Relaxed structures from a DFT study of the etch step *PtCl3 + *Cl → PtCl4(g) (the Pt is an adatom, and takes Cl from the terrace) on Pt(111) with 0.9 Cl per nm² on its terrace

They can include metastable forms and reference structures, such as a clean host or a free molecule. Learned potentials proposed many of the starting structures, and made any amorphous part.

A slab (Cl4Pt65), relaxed in r2SCAN+rVV10 with the first 32 atoms held:
69
Lattice="11.1024 0 0 -5.5512 9.615 0 0 0 25" pbc="T T F"
Pt 0 1.603 6
Pt 2.776 1.603 6
Pt 5.551 1.603 6
Pt 8.327 1.603 6
Pt -1.388 4.006 6
Pt 1.388 4.006 6
Pt 4.163 4.006 6
Pt 6.939 4.006 6
Pt -2.776 6.41 6
Pt 0 6.41 6
Pt 2.776 6.41 6
Pt 5.551 6.41 6
Pt -4.163 8.814 6
Pt -1.388 8.814 6
Pt 1.388 8.814 6
Pt 4.163 8.814 6
Pt 1.388 0.801 8.266
Pt 4.163 0.801 8.266
Pt 6.939 0.801 8.266
Pt 9.715 0.801 8.266
Pt 0 3.205 8.266
Pt 2.776 3.205 8.266
Pt 5.551 3.205 8.266
Pt 8.327 3.205 8.266
Pt -1.388 5.609 8.266
Pt 1.388 5.609 8.266
Pt 4.163 5.609 8.266
Pt 6.939 5.609 8.266
Pt -2.776 8.012 8.266
Pt 0 8.012 8.266
Pt 2.776 8.012 8.266
Pt 5.551 8.012 8.266
Pt -0.004 0.009 10.486
Pt 2.78 0.009 10.486
Pt 5.574 0.003 10.546
Pt 8.304 0.003 10.543
Pt 1.388 2.403 10.5
Pt 6.938 2.407 10.507
Pt -0.02 4.805 10.494
Pt 2.796 4.803 10.492
Pt -4.164 7.233 10.513
Pt -1.399 7.208 10.498
Pt 1.386 7.223 10.498
Pt 4.174 7.208 10.495
Pt -1.373 2.407 10.59
Pt 4.149 2.407 10.593
Pt 5.545 4.782 10.552
Pt 8.332 4.781 10.552
Pt 1.388 3.946 12.677
Pt -0.102 6.475 12.719
Pt 2.872 6.472 12.71
Pt -0.105 1.627 12.791
Pt 2.879 1.627 12.792
Pt 5.603 1.609 12.823
Pt 8.274 1.608 12.82
Pt 6.937 3.99 12.832
Pt -2.813 6.388 12.805
Pt 5.585 6.388 12.803
Pt -4.165 8.724 12.776
Pt -1.4 8.834 12.759
Pt 4.172 8.833 12.756
Pt 1.385 8.774 12.941
Pt -1.39 4.064 12.962
Pt 4.163 4.062 12.966
Cl 1.386 0.851 14.597
Pt 1.39 5.622 14.616
Cl -0.692 4.409 15.247
Cl 1.395 8.038 15.247
Cl 3.478 4.413 15.252

A slab (Cl4Pt65), relaxed in r2SCAN+rVV10 with the first 32 atoms held:
69
Lattice="11.1024 0 0 -5.5512 9.615 0 0 0 25" pbc="T T F"
Pt 0 1.603 6
Pt 2.776 1.603 6
Pt 5.551 1.603 6
Pt 8.327 1.603 6
Pt -1.388 4.006 6
Pt 1.388 4.006 6
Pt 4.163 4.006 6
Pt 6.939 4.006 6
Pt -2.776 6.41 6
Pt 0 6.41 6
Pt 2.776 6.41 6
Pt 5.551 6.41 6
Pt -4.163 8.814 6
Pt -1.388 8.814 6
Pt 1.388 8.814 6
Pt 4.163 8.814 6
Pt 1.388 0.801 8.266
Pt 4.163 0.801 8.266
Pt 6.939 0.801 8.266
Pt 9.715 0.801 8.266
Pt 0 3.205 8.266
Pt 2.776 3.205 8.266
Pt 5.551 3.205 8.266
Pt 8.327 3.205 8.266
Pt -1.388 5.609 8.266
Pt 1.388 5.609 8.266
Pt 4.163 5.609 8.266
Pt 6.939 5.609 8.266
Pt -2.776 8.012 8.266
Pt 0 8.012 8.266
Pt 2.776 8.012 8.266
Pt 5.551 8.012 8.266
Pt 2.78 0.021 10.485
Pt 8.324 0.017 10.508
Pt -1.384 2.431 10.496
Pt 1.393 2.422 10.513
Pt 4.165 2.435 10.517
Pt 6.929 2.427 10.493
Pt -2.777 4.837 10.493
Pt 0.014 4.822 10.522
Pt 2.771 4.822 10.518
Pt 5.542 4.831 10.523
Pt -1.387 7.24 10.485
Pt 1.413 7.224 10.54
Pt 4.166 7.228 10.544
Pt 6.921 7.229 10.521
Pt 5.585 0.001 10.556
Pt 11.07 0.004 10.551
Pt 2.784 1.627 12.79
Pt 0.009 1.678 12.789
Pt 5.527 1.693 12.806
Pt 8.321 1.718 12.753
Pt 1.319 4.03 12.832
Pt 4.168 4.019 12.833
Pt -1.426 4.079 12.788
Pt 6.955 4.057 12.78
Pt 2.752 6.378 12.801
Pt -2.746 6.477 12.787
Pt -0.044 6.489 12.768
Pt 5.621 6.497 12.824
Pt -4.118 8.901 12.795
Pt -1.411 8.879 12.806
Pt 1.319 8.932 12.839
Pt 4.212 8.952 12.827
Cl 2.756 8.78 14.752
Pt 3.505 5.212 15.103
Cl 1.51 4.079 15.165
Cl 5.497 6.344 15.154
Cl 3.487 5.254 17.37

A slab (Cl4Pt65), relaxed in r2SCAN+rVV10 with the first 32 atoms held:
69
Lattice="11.1024 0 0 -5.5512 9.615 0 0 0 25" pbc="T T F"
Pt 0 1.603 6
Pt 2.776 1.603 6
Pt 5.551 1.603 6
Pt 8.327 1.603 6
Pt -1.388 4.006 6
Pt 1.388 4.006 6
Pt 4.163 4.006 6
Pt 6.939 4.006 6
Pt -2.776 6.41 6
Pt 0 6.41 6
Pt 2.776 6.41 6
Pt 5.551 6.41 6
Pt -4.163 8.814 6
Pt -1.388 8.814 6
Pt 1.388 8.814 6
Pt 4.163 8.814 6
Pt 1.388 0.801 8.266
Pt 4.163 0.801 8.266
Pt 6.939 0.801 8.266
Pt 9.715 0.801 8.266
Pt 0 3.205 8.266
Pt 2.776 3.205 8.266
Pt 5.551 3.205 8.266
Pt 8.327 3.205 8.266
Pt -1.388 5.609 8.266
Pt 1.388 5.609 8.266
Pt 4.163 5.609 8.266
Pt 6.939 5.609 8.266
Pt -2.776 8.012 8.266
Pt 0 8.012 8.266
Pt 2.776 8.012 8.266
Pt 5.551 8.012 8.266
Pt 4.166 2.425 10.531
Pt 6.912 2.381 10.539
Pt 9.708 2.4 10.499
Pt -2.765 4.799 10.487
Pt 0.005 4.787 10.522
Pt 2.763 4.802 10.532
Pt 5.553 4.807 10.523
Pt -1.383 7.235 10.523
Pt 1.406 7.187 10.526
Pt 4.164 7.197 10.531
Pt 6.927 7.191 10.512
Pt -2.77 9.612 10.493
Pt -0.001 9.61 10.51
Pt 2.773 9.612 10.496
Pt 5.544 9.613 10.492
Pt 1.406 2.389 10.555
Pt -4.186 8.81 12.746
Pt -0.07 1.564 12.799
Pt 2.673 1.616 12.767
Pt 5.647 1.643 12.798
Pt 8.354 1.581 12.809
Pt -1.427 3.975 12.806
Pt 1.294 3.994 12.848
Pt 4.158 4.012 12.809
Pt 6.982 4.006 12.784
Pt -2.762 6.353 12.787
Pt -0.015 6.373 12.792
Pt 5.594 6.435 12.83
Pt -1.39 8.691 12.79
Pt 1.407 8.782 12.77
Pt 4.14 8.814 12.789
Pt 2.753 6.404 12.863
Cl 4.158 0.793 14.566
Pt 3.504 5.191 15.117
Cl 1.51 4.056 15.176
Cl 5.481 6.346 15.171
Cl 3.59 5.035 17.378

A slab (Cl4Pt65), relaxed in r2SCAN+rVV10 with the first 32 atoms held:
69
Lattice="11.1024 0 0 -5.5512 9.615 0 0 0 25" pbc="T T F"
Pt 0 1.603 6
Pt 2.776 1.603 6
Pt 5.551 1.603 6
Pt 8.327 1.603 6
Pt -1.388 4.006 6
Pt 1.388 4.006 6
Pt 4.163 4.006 6
Pt 6.939 4.006 6
Pt -2.776 6.41 6
Pt 0 6.41 6
Pt 2.776 6.41 6
Pt 5.551 6.41 6
Pt -4.163 8.814 6
Pt -1.388 8.814 6
Pt 1.388 8.814 6
Pt 4.163 8.814 6
Pt 1.388 0.801 8.266
Pt 4.163 0.801 8.266
Pt 6.939 0.801 8.266
Pt 9.715 0.801 8.266
Pt 0 3.205 8.266
Pt 2.776 3.205 8.266
Pt 5.551 3.205 8.266
Pt 8.327 3.205 8.266
Pt -1.388 5.609 8.266
Pt 1.388 5.609 8.266
Pt 4.163 5.609 8.266
Pt 6.939 5.609 8.266
Pt -2.776 8.012 8.266
Pt 0 8.012 8.266
Pt 2.776 8.012 8.266
Pt 5.551 8.012 8.266
Pt 2.771 0.017 10.531
Pt 5.525 0.013 10.509
Pt 8.31 0.004 10.493
Pt 1.373 2.393 10.479
Pt 6.909 2.411 10.509
Pt 9.687 2.413 10.498
Pt -0.03 4.82 10.499
Pt 2.772 4.818 10.48
Pt 5.529 4.796 10.531
Pt -4.149 7.198 10.489
Pt 1.36 7.223 10.498
Pt 4.168 7.217 10.486
Pt 5.544 9.6 10.485
Pt 4.128 2.419 10.589
Pt 8.332 4.795 10.574
Pt -1.38 7.203 10.574
Pt 1.348 4.017 12.645
Pt -0.077 1.555 12.709
Pt 2.767 6.483 12.709
Pt 5.527 1.602 12.817
Pt 8.26 1.592 12.782
Pt 6.885 4.013 12.82
Pt -2.843 6.433 12.829
Pt 5.536 6.445 12.785
Pt -4.211 8.789 12.783
Pt -1.433 8.835 12.821
Pt 4.118 8.827 12.785
Pt 1.349 8.854 12.784
Pt 2.713 1.575 12.879
Pt -1.475 4 12.881
Pt 4.144 4.053 12.879
Pt -0.051 6.467 12.881
Cl 2.03 1.792 15.246
Cl -0.906 3.479 15.224
Cl 3.611 4.538 15.246
Cl 0.678 6.23 15.228
Pt 1.352 4.011 15.278

A slab (Cl4Pt65), relaxed in r2SCAN+rVV10 with the first 32 atoms held:
69
Lattice="11.1024 0 0 -5.5512 9.615 0 0 0 25" pbc="T T F"
Pt 0 1.603 6
Pt 2.776 1.603 6
Pt 5.551 1.603 6
Pt 8.327 1.603 6
Pt -1.388 4.006 6
Pt 1.388 4.006 6
Pt 4.163 4.006 6
Pt 6.939 4.006 6
Pt -2.776 6.41 6
Pt 0 6.41 6
Pt 2.776 6.41 6
Pt 5.551 6.41 6
Pt -4.163 8.814 6
Pt -1.388 8.814 6
Pt 1.388 8.814 6
Pt 4.163 8.814 6
Pt 1.388 0.801 8.266
Pt 4.163 0.801 8.266
Pt 6.939 0.801 8.266
Pt 9.715 0.801 8.266
Pt 0 3.205 8.266
Pt 2.776 3.205 8.266
Pt 5.551 3.205 8.266
Pt 8.327 3.205 8.266
Pt -1.388 5.609 8.266
Pt 1.388 5.609 8.266
Pt 4.163 5.609 8.266
Pt 6.939 5.609 8.266
Pt -2.776 8.012 8.266
Pt 0 8.012 8.266
Pt 2.776 8.012 8.266
Pt 5.551 8.012 8.266
Pt 2.775 0.035 10.521
Pt 5.547 0.033 10.498
Pt 8.332 0.034 10.503
Pt 11.098 0.002 10.486
Pt -1.389 2.444 10.515
Pt 1.392 2.414 10.48
Pt 6.939 2.435 10.509
Pt 0.004 4.833 10.489
Pt 2.81 4.846 10.5
Pt 5.555 4.816 10.534
Pt -4.162 7.217 10.487
Pt -1.395 7.248 10.495
Pt 1.395 7.243 10.496
Pt 4.145 2.428 10.572
Pt -2.74 4.826 10.561
Pt 4.144 7.222 10.568
Pt 1.415 4.075 12.646
Pt -0.029 1.633 12.726
Pt -0.03 6.53 12.731
Pt 5.598 1.652 12.797
Pt 8.332 1.666 12.803
Pt 6.989 4.074 12.814
Pt -2.773 6.501 12.811
Pt 5.606 6.5 12.801
Pt -4.165 8.85 12.777
Pt -1.376 8.886 12.8
Pt 1.388 8.918 12.779
Pt 4.177 8.904 12.808
Pt 2.771 1.626 12.858
Pt -1.364 4.095 12.906
Pt 4.258 4.087 12.858
Pt 2.795 6.55 12.863
Cl 1.934 1.762 15.204
Cl 1.897 6.376 15.181
Cl -0.547 4.052 15.284
Pt 1.797 4.069 15.274
Cl 4.106 4.083 15.256

A slab (Cl4Pt65), relaxed in r2SCAN+rVV10 with the first 32 atoms held:
69
Lattice="11.1024 0 0 -5.5512 9.615 0 0 0 25" pbc="T T F"
Pt 0 1.603 6
Pt 2.776 1.603 6
Pt 5.551 1.603 6
Pt 8.327 1.603 6
Pt -1.388 4.006 6
Pt 1.388 4.006 6
Pt 4.163 4.006 6
Pt 6.939 4.006 6
Pt -2.776 6.41 6
Pt 0 6.41 6
Pt 2.776 6.41 6
Pt 5.551 6.41 6
Pt -4.163 8.814 6
Pt -1.388 8.814 6
Pt 1.388 8.814 6
Pt 4.163 8.814 6
Pt 1.388 0.801 8.266
Pt 4.163 0.801 8.266
Pt 6.939 0.801 8.266
Pt 9.715 0.801 8.266
Pt 0 3.205 8.266
Pt 2.776 3.205 8.266
Pt 5.551 3.205 8.266
Pt 8.327 3.205 8.266
Pt -1.388 5.609 8.266
Pt 1.388 5.609 8.266
Pt 4.163 5.609 8.266
Pt 6.939 5.609 8.266
Pt -2.776 8.012 8.266
Pt 0 8.012 8.266
Pt 2.776 8.012 8.266
Pt 5.551 8.012 8.266
Pt 1.375 2.356 10.501
Pt 6.911 2.393 10.497
Pt 9.693 2.386 10.496
Pt -0.021 4.793 10.489
Pt 2.77 4.799 10.479
Pt 5.523 4.796 10.518
Pt 8.292 4.799 10.494
Pt 1.353 7.193 10.516
Pt 4.16 7.217 10.487
Pt 6.933 7.211 10.488
Pt -2.782 9.608 10.533
Pt -0.026 9.601 10.509
Pt 2.751 9.595 10.502
Pt 11.084 0.015 10.568
Pt 4.136 2.411 10.572
Pt -1.386 7.176 10.563
Pt 1.343 3.958 12.648
Pt -1.509 3.981 12.733
Pt 2.736 6.424 12.727
Pt 5.532 1.543 12.795
Pt 8.238 1.556 12.776
Pt 6.882 3.968 12.797
Pt -2.854 6.37 12.812
Pt 5.52 6.397 12.778
Pt -4.214 8.729 12.805
Pt -1.42 8.744 12.815
Pt 1.336 8.782 12.801
Pt 4.094 8.762 12.81
Pt -0.11 1.521 12.861
Pt 2.75 1.487 12.857
Pt 4.141 4 12.858
Pt -0.066 6.351 12.909
Cl -0.401 2.389 15.173
Cl 3.608 4.675 15.209
Cl 2.689 1.626 15.256
Pt 1.546 3.633 15.273
Cl 0.382 5.667 15.286
